Relaxed structures from a DFT study of a Ga dangling bond (backed by two As and one O) near the interface of Al2O3 on cation-terminated In0.5Ga0.5As(001)

They can include metastable forms and reference structures, such as a clean host or a free molecule. Learned potentials proposed many of the starting structures, and made any amorphous part.

A reaction's end (Al58As48Ga28H4In28NO98, net moment 1 μB), relaxed in r2SCAN:
265
Lattice="11.849 0 0 0 11.7451 0 0.4268 0.5867 31.418" pbc="T T T"
In 0.431 0.113 0.053
Ga 9.178 3.117 0.075
O 7.974 10.606 0.097
In 11.414 6.62 0.3
H 4.848 2.447 0.381
In 6.244 11.73 0.505
Ga 2.557 3.507 0.613
Ga 2.923 9.183 0.874
Ga 9 9.269 0.9
As 4.305 4.981 1.589
As 7.641 1.874 1.658
As 10.234 4.734 1.686
As 7.48 7.555 1.777
As 1.558 1.676 1.915
As 1.502 7.534 1.866
As 10.539 10.827 1.913
As 4.421 10.669 2.026
In 5.89 3.405 3.055
Ga 8.982 0.409 3.243
In 11.818 3.277 3.229
Ga 8.846 6.157 3.243
Ga 2.968 6.131 3.3
Ga 3.001 0.399 3.429
In 5.992 9.017 3.353
In 0.063 9.179 3.359
As 4.458 1.881 4.714
As 1.61 4.673 4.745
As 7.51 4.689 4.704
As 10.276 7.624 4.703
As 7.614 10.606 4.683
As 10.257 1.855 4.773
As 4.297 7.639 4.77
As 1.689 10.592 4.828
In 6.009 0.322 6.158
In 11.88 0.346 6.196
Ga 3.025 3.254 6.196
Ga 8.881 3.271 6.218
In 5.953 6.182 6.19
In 11.884 6.188 6.192
Ga 8.94 9.121 6.162
Ga 3.021 9.123 6.273
As 7.567 7.665 7.641
As 10.298 10.581 7.643
As 1.662 1.789 7.661
As 7.566 1.775 7.687
As 4.374 4.712 7.671
As 10.281 4.721 7.662
As 1.636 7.644 7.684
As 4.411 10.611 7.666
Ga 3.024 0.314 9.117
Ga 8.951 0.298 9.119
In 11.895 3.249 9.122
In 5.975 3.254 9.144
Ga 3.015 6.175 9.117
Ga 8.935 6.199 9.106
In 5.982 9.123 9.134
In 11.879 9.12 9.13
As 4.382 1.775 10.595
As 10.323 1.752 10.595
As 1.639 4.737 10.582
As 7.593 4.737 10.587
As 4.398 7.611 10.585
As 10.311 7.622 10.6
As 1.641 10.592 10.571
As 7.598 10.573 10.594
In 6.032 0.339 12.044
Ga 3.007 3.264 12.01
Ga 8.973 3.265 12.024
Ga 2.986 9.074 11.979
Ga 8.941 9.076 12.047
In 11.915 0.29 12.091
In 6.02 6.187 12.096
In 11.917 6.179 12.102
As 4.383 10.532 13.363
As 7.621 1.844 13.502
As 1.641 1.851 13.495
As 4.395 4.685 13.497
As 10.299 10.514 13.513
As 10.347 4.668 13.561
As 7.64 7.619 13.594
As 1.654 7.677 13.561
Ga 3.064 0.3 14.745
Ga 8.985 0.327 14.898
Ga 3.042 6.152 14.937
In 5.975 9.171 14.903
In 5.957 3.225 15.01
In 11.926 3.247 15.116
Ga 9.006 6.091 15.071
In 11.797 9.02 15.074
As 1.609 10.723 16.205
As 4.504 1.484 16.321
As 7.465 10.785 16.309
As 4.496 7.585 16.38
As 10.373 1.605 16.502
As 7.639 4.561 16.528
As 1.773 4.733 16.491
As 10.379 7.454 16.684
Ga 2.901 9.075 17.4
Ga 8.766 9.131 17.494
Ga 3.085 2.926 17.61
In 6.418 6.468 17.785
In 0.435 0.499 18.014
Ga 8.888 2.848 17.999
O 1.537 8.016 18.147
In 6.104 0.409 18.267
In 0.496 6.206 18.301
O 7.387 8.181 18.385
O 1.645 2.132 18.569
O 7.883 1.502 18.911
O 4.362 3.34 18.924
H 9.648 3.744 19.014
O 2.83 10.035 19.084
O 8.772 10.174 19.124
O 3.413 6.034 19.499
O 4.357 0.706 19.576
Al 1.381 8.995 19.587
O 5.749 10.254 19.674
O 0.777 4.633 19.752
Al 4.618 4.845 19.768
O 6.107 5.839 19.78
Al 7.245 9.31 19.758
O 11.526 9.336 19.831
O 11.699 11.759 19.946
Al 1.192 2.963 20.054
Al 10.227 10.644 20.119
Al 4.07 10.792 20.131
Al 4.416 2.251 20.549
O 11.831 6.963 20.465
Al 8.063 1.47 20.728
O 11.505 2.503 20.789
O 6.32 2.197 20.874
O 2.305 8.323 20.943
Al 3.151 6.823 20.985
O 9.623 0.491 21.104
O 2.644 2.933 21.073
Al 0.521 5.518 21.236
O 7.241 8.214 21.19
Al 6.247 6.716 21.349
Al 11.047 8.344 21.331
O 4.805 4.024 21.353
O 9.632 9.554 21.419
O 8.613 3.095 21.48
Al 11.466 0.849 21.619
O 3.237 10.613 21.791
Al 10.343 3.288 21.914
Al 6.756 3.683 21.881
O 7.391 11.91 21.892
O 2.183 5.666 21.984
O 4.603 6.936 21.981
O 4.356 1.196 22.138
O 11.023 4.905 22.214
O 6.985 5.431 22.332
O 1.298 0.917 22.356
Al 3.124 4.077 22.418
O 9.941 7.387 22.461
Al 8.537 8.548 22.489
O 0.38 9.047 22.516
Al 2.198 9.246 22.468
Al 6.035 1.081 22.576
Al 9.024 11.47 22.786
Al 2.925 12.11 22.779
O 10.906 11.436 23.029
O 11.062 2.303 23.211
O 6.567 2.688 23.331
Al 10.349 6.022 23.469
O 1.656 3.739 23.589
O 2.921 8.091 23.633
O 4.209 4.746 23.678
O 8.585 9.95 23.67
Al 1.095 2.051 23.759
Al 3.847 6.553 23.786
O 7.645 7.664 23.82
Al 11.846 10.213 23.816
O 8.875 1.157 23.92
Al 7.368 5.955 24.01
O 1.828 10.319 24.071
O 9.025 5.139 24.197
O 2.856 1.286 24.315
O 6.21 12.194 24.35
O 11.814 6.343 24.433
Al 7.371 1.768 24.576
Al 1.243 5.087 24.724
O 5.301 6.777 24.753
Al 10.369 1.639 24.852
Al 8.211 8.911 25.091
Al 2.441 8.97 25.1
O 12.145 1.403 25.186
Al 5.098 4.69 25.224
O 6.867 4.773 25.221
O 11.061 9.521 25.228
O 2.689 5.918 25.256
O 6.386 9.518 25.379
O 9.518 7.527 25.54
O 10.305 3.317 25.749
Al 8.61 4.106 25.669
Al 11.454 7.742 25.703
Al 3.759 1.452 25.827
Al 6.119 11.204 25.823
O 4.693 3.02 25.934
Al 5.427 8.137 25.9
O 7.881 2.494 26.048
O 1.289 8.29 26.217
O 3.765 8.748 26.222
O 9.805 12.197 26.223
O 1.096 4.274 26.299
O 4.623 11.8 26.516
O 8.625 9.666 26.688
Al 10.324 10.466 26.691
Al 0.782 1.005 26.795
O 4.599 5.338 26.917
Al 2.672 5.087 27.021
O 12.142 11.135 27.045
O 2.441 1.461 27.056
Al 11.476 3.637 27.074
O 11.191 6.542 27.056
Al 9.427 6.625 27.05
O 6.612 7.455 27.077
O 8.802 5 27.207
O 6.994 12.019 27.182
Al 8.526 1.213 27.313
Al 2.641 8.075 27.605
Al 4.931 3.633 27.684
O 11.628 2.038 27.838
O 1.962 6.426 27.989
Al 7.649 8.806 28.03
Al 5.665 6.307 28.142
O 3.176 3.771 28.195
O 10.85 9.426 28.213
Al 5.475 12.045 28.348
O 4.205 7.539 28.41
O 6.064 9.705 28.438
O 4.966 2.071 28.478
O 8.952 2.591 28.468
O 6.359 4.549 28.455
Al 12.149 6.184 28.466
O 8.897 7.434 28.456
Al 0.39 10.396 28.616
Al 3.1 1.9 28.672
Al 8.132 4.145 28.657
O 11.824 4.459 28.68
O 1.988 9.506 28.697
O 9.29 11.984 28.764
O 3.756 11.873 29.113
Al 10.569 1.419 29.174
Al 5.222 8.541 29.447
Al 10.008 8.451 29.464
O 8.444 9.468 29.513
O 6.234 7.097 29.734
O 11.462 7.167 29.692
O 11.781 11.768 29.692
Al 3.051 10.461 29.766
Al 8.126 11.136 29.765
O 6.571 12.015 29.838
O 1.835 2.112 29.92
Al 0.729 3.503 30.01
H 4.853 2.881 30.217
O 8.565 4.671 30.291
O 10.984 2.629 30.561
O 4.197 9.367 30.598
O 1.535 4.657 31.054
N 4.486 2.862 31.178
O 10.452 8.802 31.192
O 2.178 10.821 31.248
H 4.164 1.908 31.334
In 7.113 6.143 31.394

A reaction's end (Al58As48Ga28H4In28NO98, net moment 1 μB), relaxed in r2SCAN:
265
Lattice="11.849 0 0 0 11.7451 0 0.4268 0.5867 31.418" pbc="T T T"
In 0.394 0.102 0.058
Ga 9.101 3.132 0.108
O 7.936 10.598 0.089
In 11.406 6.571 0.293
Ga 2.519 3.417 0.449
In 6.268 0.064 0.493
Ga 2.906 9.152 0.939
Ga 8.969 9.247 0.884
As 4.248 4.887 1.514
As 7.634 1.889 1.707
As 10.194 4.733 1.7
As 7.443 7.541 1.759
As 1.534 1.667 1.889
As 1.465 7.506 1.885
As 10.503 10.801 1.906
As 4.416 10.699 1.982
In 5.82 3.379 3.027
In 11.803 3.262 3.206
Ga 8.801 6.151 3.244
Ga 8.977 0.39 3.261
Ga 2.967 6.08 3.253
In 5.975 9.025 3.326
Ga 2.966 0.396 3.405
In 11.873 9.163 3.365
As 4.424 1.861 4.71
As 1.595 4.658 4.727
As 7.461 4.668 4.684
As 4.276 7.626 4.727
As 10.24 7.608 4.705
As 7.59 10.597 4.684
As 10.247 1.853 4.771
As 1.667 10.58 4.811
In 5.985 0.315 6.157
In 11.868 0.339 6.191
Ga 3.001 3.244 6.19
Ga 8.851 3.267 6.203
In 5.93 6.182 6.169
In 11.867 6.173 6.177
Ga 3.001 9.104 6.247
Ga 8.915 9.111 6.165
As 10.26 4.712 7.65
As 7.543 7.655 7.638
As 10.28 10.576 7.637
As 1.644 1.781 7.661
As 7.546 1.77 7.681
As 4.355 4.71 7.657
As 1.617 7.634 7.67
As 4.388 10.594 7.653
Ga 3.009 0.304 9.11
Ga 8.934 0.294 9.113
In 11.875 3.245 9.116
In 5.957 3.256 9.135
Ga 2.998 6.169 9.109
Ga 8.92 6.192 9.099
In 5.963 9.118 9.13
In 11.866 9.114 9.12
As 10.308 1.748 10.592
As 4.369 1.77 10.586
As 1.624 4.732 10.576
As 7.579 4.732 10.584
As 4.381 7.605 10.582
As 10.298 7.617 10.594
As 1.627 10.585 10.568
As 7.583 10.568 10.589
In 6.022 0.34 12.04
Ga 2.995 3.261 12.004
Ga 8.961 3.262 12.023
Ga 2.975 9.072 11.978
Ga 8.931 9.074 12.042
In 11.904 0.288 12.088
In 6.009 6.186 12.093
In 11.905 6.177 12.099
As 4.374 10.532 13.362
As 1.632 1.848 13.494
As 7.612 1.841 13.504
As 4.386 4.681 13.494
As 10.289 10.513 13.512
As 10.339 4.664 13.561
As 7.632 7.619 13.592
As 1.644 7.675 13.559
Ga 3.056 0.3 14.746
Ga 8.98 0.328 14.902
Ga 3.037 6.152 14.934
In 5.973 9.178 14.901
In 5.95 3.224 15.011
In 11.919 3.244 15.119
Ga 9.001 6.091 15.07
In 11.791 9.022 15.072
As 1.601 10.726 16.209
As 4.498 1.481 16.326
As 7.461 10.789 16.317
As 4.494 7.589 16.375
As 10.371 1.6 16.513
As 7.635 4.562 16.529
As 1.77 4.733 16.489
As 10.375 7.457 16.685
Ga 2.906 9.083 17.398
Ga 8.771 9.14 17.5
Ga 3.083 2.929 17.612
In 6.42 6.478 17.779
In 0.437 0.497 18.032
Ga 8.885 2.851 18.005
O 1.542 8.021 18.144
In 6.1 0.418 18.279
In 0.497 6.212 18.295
O 7.388 8.191 18.387
O 1.641 2.137 18.571
O 7.881 1.509 18.925
O 4.363 3.336 18.926
H 9.645 3.746 19.021
O 2.833 10.047 19.085
O 8.781 10.183 19.133
O 3.41 6.028 19.49
O 4.359 0.712 19.601
Al 1.383 9.004 19.579
O 0.763 4.638 19.749
O 5.752 10.263 19.68
Al 4.621 4.845 19.762
O 6.107 5.844 19.772
Al 7.248 9.32 19.759
O 11.529 9.344 19.824
O 11.727 11.765 19.981
Al 1.189 2.971 20.054
Al 10.238 10.661 20.131
Al 4.071 10.798 20.143
O 11.837 6.972 20.466
Al 4.402 2.256 20.566
Al 8.069 1.474 20.741
O 11.518 2.506 20.814
O 6.316 2.195 20.893
O 2.311 8.33 20.931
Al 3.147 6.822 20.971
O 9.635 0.499 21.119
O 2.639 2.943 21.069
Al 0.514 5.522 21.234
O 7.25 8.222 21.188
Al 6.253 6.723 21.337
Al 11.057 8.354 21.33
O 4.805 4.029 21.35
O 9.648 9.566 21.427
O 8.62 3.097 21.494
Al 11.496 0.86 21.655
O 3.258 10.62 21.809
Al 10.352 3.284 21.94
Al 6.759 3.69 21.888
O 7.396 11.922 21.908
O 2.179 5.669 21.978
O 4.603 6.941 21.962
O 4.336 1.222 22.182
O 11.025 4.907 22.224
O 6.983 5.441 22.328
O 1.327 0.925 22.417
Al 3.122 4.082 22.412
O 9.955 7.397 22.46
Al 8.549 8.559 22.486
O 0.395 9.061 22.513
Al 2.212 9.252 22.452
Al 6.028 1.099 22.575
Al 9.035 11.484 22.797
Al 2.941 12.091 22.863
O 10.921 11.451 23.052
O 11.087 2.301 23.238
O 6.57 2.7 23.341
Al 10.35 6.032 23.473
O 1.68 3.739 23.607
O 2.933 8.096 23.614
O 4.212 4.758 23.663
O 8.597 9.961 23.672
Al 1.131 2.053 23.821
Al 3.866 6.563 23.762
O 7.664 7.674 23.815
Al 11.865 10.221 23.817
O 8.889 1.172 23.927
Al 7.354 5.971 24.007
O 1.853 10.333 24.061
O 9.02 5.156 24.194
O 6.203 0.456 24.344
O 2.867 1.25 24.429
O 11.823 6.348 24.43
Al 7.378 1.768 24.573
Al 1.251 5.094 24.727
O 5.333 6.791 24.709
Al 10.394 1.647 24.87
Al 8.229 8.913 25.087
Al 2.46 8.975 25.077
Al 5.104 4.668 25.195
O 6.869 4.772 25.21
O 2.697 5.939 25.247
O 11.08 9.534 25.23
O 12.177 1.466 25.268
O 6.396 9.511 25.361
O 9.534 7.535 25.53
O 10.3 3.334 25.741
Al 8.607 4.116 25.659
Al 11.465 7.752 25.694
Al 6.114 11.188 25.78
O 4.676 3.027 25.918
Al 5.444 8.127 25.878
Al 3.743 1.448 25.977
O 7.878 2.502 26.046
O 1.307 8.3 26.193
O 3.784 8.747 26.196
O 9.813 12.198 26.212
O 1.112 4.288 26.314
O 4.627 11.734 26.562
O 8.633 9.665 26.684
Al 10.331 10.476 26.684
Al 0.826 1.05 26.889
O 4.631 5.359 26.868
Al 2.702 5.134 26.997
Al 9.44 6.628 27.039
O 11.204 6.56 27.044
Al 11.47 3.645 27.065
O 6.627 7.457 27.064
O 12.154 11.17 27.059
O 7.023 12.003 27.117
O 8.805 5.006 27.201
Al 8.539 1.218 27.291
O 2.481 1.483 27.274
Al 4.969 3.628 27.649
Al 2.65 8.072 27.563
O 11.569 2.054 27.851
O 1.963 6.446 27.975
Al 7.669 8.798 28.029
Al 5.679 6.297 28.114
O 3.236 3.901 28.219
O 10.852 9.425 28.197
Al 5.56 12.058 28.246
O 4.932 2.004 28.325
O 6.365 4.535 28.429
O 8.911 7.432 28.448
O 4.213 7.55 28.382
O 8.925 2.585 28.466
Al 12.153 6.19 28.455
O 6.092 9.692 28.476
Al 8.133 4.148 28.65
Al 12.212 10.417 28.617
O 11.758 4.481 28.668
O 1.974 9.508 28.655
O 9.263 11.978 28.747
Al 3.135 2.239 28.923
Al 10.518 1.429 29.183
O 3.939 11.712 29.332
Al 10.021 8.448 29.463
Al 5.239 8.506 29.454
O 8.463 9.463 29.512
O 6.234 7.057 29.717
O 11.482 7.184 29.681
O 11.724 11.75 29.715
Al 3.001 10.279 29.824
Al 8.109 11.125 29.758
O 6.568 12.05 29.804
O 1.618 2.125 29.881
Al 0.564 3.529 30.044
H 4.382 11.937 30.167
O 8.519 4.674 30.294
H 4.951 3.213 30.512
O 10.863 2.641 30.58
O 4.167 9.239 30.643
N 4.027 2.826 30.695
O 1.408 4.678 31.063
O 10.445 8.782 31.196
H 4.191 2.053 31.339
O 2.166 10.788 31.257
In 7.055 6.105 31.414

A reaction's end (Al58As48Ga28H4In28NO98, net moment 1 μB), relaxed in r2SCAN:
265
Lattice="11.849 0 0 0 11.7451 0 0.4268 0.5867 31.418" pbc="T T T"
In 0.432 0.113 0.052
Ga 9.18 3.118 0.075
O 7.975 10.606 0.096
In 11.415 6.621 0.3
H 4.847 2.444 0.381
In 6.245 11.731 0.505
Ga 2.558 3.506 0.613
Ga 2.924 9.183 0.874
Ga 9.002 9.27 0.899
As 4.306 4.981 1.589
As 7.642 1.874 1.657
As 10.234 4.735 1.685
As 7.481 7.556 1.777
As 1.558 1.676 1.914
As 1.502 7.535 1.867
As 10.54 10.828 1.913
As 4.422 10.67 2.025
In 5.892 3.405 3.056
Ga 8.983 0.41 3.243
In 11.819 3.278 3.228
Ga 8.847 6.158 3.243
Ga 2.969 6.132 3.3
Ga 3.002 0.401 3.429
In 5.993 9.019 3.352
In 0.064 9.18 3.359
As 4.459 1.882 4.714
As 1.611 4.675 4.745
As 7.511 4.691 4.705
As 10.277 7.626 4.703
As 7.615 10.607 4.683
As 10.258 1.857 4.772
As 4.298 7.641 4.77
As 1.689 10.594 4.828
In 6.01 0.324 6.158
In 11.881 0.349 6.196
Ga 3.026 3.256 6.196
Ga 8.882 3.273 6.218
In 5.953 6.184 6.189
In 11.884 6.19 6.192
Ga 8.941 9.123 6.162
Ga 3.021 9.125 6.273
As 7.567 7.668 7.641
As 10.298 10.584 7.643
As 1.662 1.791 7.661
As 7.566 1.777 7.687
As 4.375 4.714 7.67
As 10.281 4.723 7.662
As 1.636 7.647 7.684
As 4.412 10.614 7.666
Ga 3.024 0.317 9.117
Ga 8.951 0.3 9.119
In 5.975 3.257 9.144
In 11.895 3.252 9.122
Ga 3.015 6.177 9.117
Ga 8.935 6.201 9.106
In 5.982 9.126 9.134
In 11.879 9.122 9.129
As 4.382 1.777 10.594
As 10.324 1.755 10.595
As 1.639 4.74 10.582
As 7.593 4.739 10.587
As 4.398 7.613 10.585
As 10.311 7.624 10.6
As 1.641 10.594 10.571
As 7.598 10.575 10.595
In 6.032 0.341 12.044
Ga 3.007 3.266 12.01
Ga 8.973 3.267 12.024
Ga 2.986 9.076 11.979
Ga 8.941 9.078 12.047
In 11.914 0.292 12.092
In 6.02 6.189 12.096
In 11.916 6.181 12.102
As 4.383 10.534 13.363
As 7.621 1.846 13.502
As 1.641 1.853 13.495
As 4.395 4.687 13.497
As 10.299 10.516 13.513
As 10.347 4.67 13.561
As 7.64 7.621 13.594
As 1.654 7.679 13.561
Ga 3.063 0.301 14.745
Ga 8.985 0.329 14.899
Ga 3.041 6.153 14.937
In 5.974 9.173 14.902
In 5.957 3.226 15.009
In 11.925 3.248 15.116
Ga 9.006 6.092 15.071
In 11.796 9.021 15.074
As 1.608 10.724 16.206
As 4.504 1.485 16.321
As 7.466 10.785 16.309
As 4.495 7.587 16.379
As 10.373 1.607 16.502
As 7.638 4.563 16.529
As 1.773 4.733 16.491
As 10.379 7.455 16.685
Ga 2.901 9.076 17.4
Ga 8.765 9.131 17.494
Ga 3.085 2.926 17.61
In 6.416 6.469 17.785
In 0.433 0.5 18.014
Ga 8.886 2.849 18
O 1.537 8.016 18.147
In 6.103 0.409 18.267
In 0.496 6.205 18.301
O 7.386 8.181 18.385
O 1.645 2.131 18.568
O 7.883 1.502 18.911
O 4.362 3.339 18.925
H 9.645 3.745 19.016
O 2.83 10.034 19.084
O 8.772 10.173 19.124
O 3.412 6.033 19.499
O 4.357 0.705 19.576
Al 1.38 8.994 19.587
O 5.749 10.254 19.674
O 0.777 4.633 19.752
Al 4.618 4.844 19.768
O 6.106 5.838 19.78
Al 7.244 9.309 19.759
O 11.526 9.335 19.831
O 11.699 11.758 19.946
Al 1.192 2.962 20.054
Al 10.227 10.643 20.119
Al 4.07 10.792 20.131
Al 4.416 2.25 20.549
O 11.831 6.962 20.465
Al 8.062 1.469 20.728
O 11.505 2.502 20.789
O 6.32 2.195 20.875
O 2.304 8.322 20.943
Al 3.15 6.822 20.985
O 9.623 0.49 21.104
O 2.643 2.932 21.073
Al 0.52 5.517 21.236
O 7.241 8.213 21.19
Al 6.247 6.715 21.349
Al 11.047 8.343 21.331
O 4.805 4.023 21.353
O 9.632 9.553 21.419
O 8.613 3.094 21.48
Al 11.466 0.848 21.619
O 3.237 10.612 21.791
Al 10.343 3.287 21.914
Al 6.755 3.682 21.881
O 7.391 11.909 21.892
O 2.182 5.665 21.984
O 4.602 6.935 21.981
O 4.355 1.195 22.139
O 11.022 4.904 22.214
O 6.985 5.43 22.332
O 1.298 0.916 22.356
Al 3.124 4.076 22.418
O 9.941 7.386 22.461
Al 8.537 8.547 22.489
O 0.38 9.046 22.516
Al 2.198 9.245 22.468
Al 6.035 1.08 22.576
Al 9.024 11.469 22.787
Al 2.925 12.109 22.78
O 10.906 11.436 23.029
O 11.062 2.302 23.211
O 6.567 2.687 23.332
Al 10.35 6.021 23.469
O 1.656 3.738 23.589
O 2.921 8.09 23.633
O 4.209 4.745 23.678
O 8.585 9.949 23.67
Al 1.096 2.05 23.759
Al 3.847 6.552 23.786
O 7.645 7.663 23.82
Al 11.846 10.212 23.816
O 8.875 1.156 23.92
Al 7.369 5.953 24.009
O 1.828 10.318 24.071
O 9.025 5.138 24.197
O 2.856 1.285 24.315
O 6.21 12.193 24.35
O 11.814 6.342 24.433
Al 7.371 1.767 24.576
Al 1.243 5.086 24.724
O 5.301 6.776 24.753
Al 10.369 1.638 24.852
Al 8.211 8.91 25.091
Al 2.441 8.969 25.1
O 12.145 1.402 25.186
Al 5.098 4.689 25.223
O 6.868 4.772 25.221
O 11.061 9.52 25.228
O 2.689 5.917 25.256
O 6.386 9.517 25.379
O 9.518 7.526 25.54
O 10.305 3.316 25.749
Al 8.61 4.105 25.669
Al 11.454 7.741 25.703
Al 3.759 1.45 25.827
Al 6.119 11.203 25.823
O 4.693 3.018 25.933
Al 5.427 8.136 25.9
O 7.881 2.493 26.048
O 1.289 8.289 26.217
O 3.765 8.747 26.222
O 9.805 12.196 26.223
O 1.096 4.273 26.299
O 4.624 11.799 26.516
O 8.625 9.665 26.688
Al 10.324 10.465 26.691
Al 0.782 1.004 26.794
O 4.599 5.337 26.917
Al 2.673 5.086 27.021
O 12.142 11.134 27.045
O 2.441 1.459 27.056
Al 11.476 3.636 27.074
O 11.191 6.541 27.056
Al 9.427 6.624 27.05
O 6.612 7.453 27.077
O 8.802 4.999 27.207
O 6.995 12.017 27.182
Al 8.526 1.212 27.313
Al 2.641 8.074 27.605
Al 4.932 3.631 27.683
O 11.628 2.037 27.838
O 1.962 6.425 27.989
Al 7.649 8.805 28.03
Al 5.666 6.305 28.142
O 3.176 3.769 28.195
O 10.85 9.425 28.213
Al 5.476 12.044 28.348
O 4.205 7.538 28.41
O 6.064 9.704 28.437
O 4.966 2.069 28.476
O 8.952 2.59 28.468
O 6.359 4.548 28.455
Al 12.149 6.183 28.466
O 8.897 7.433 28.456
Al 0.39 10.395 28.616
Al 3.101 1.899 28.672
Al 8.132 4.144 28.657
O 11.824 4.458 28.68
O 1.988 9.505 28.697
O 9.29 11.983 28.764
O 3.756 11.873 29.113
Al 10.569 1.418 29.174
Al 5.222 8.54 29.447
Al 10.008 8.451 29.464
O 8.444 9.467 29.513
O 6.234 7.096 29.733
O 11.462 7.166 29.692
O 11.781 11.767 29.692
Al 3.051 10.46 29.766
Al 8.127 11.135 29.765
O 6.572 12.014 29.838
O 1.835 2.111 29.92
Al 0.73 3.502 30.009
H 4.853 2.886 30.216
O 8.565 4.67 30.291
O 10.985 2.628 30.561
O 4.197 9.366 30.598
O 1.536 4.656 31.053
N 4.485 2.863 31.177
O 10.453 8.803 31.191
O 2.178 10.82 31.248
H 4.163 1.908 31.328
In 7.113 6.143 31.394
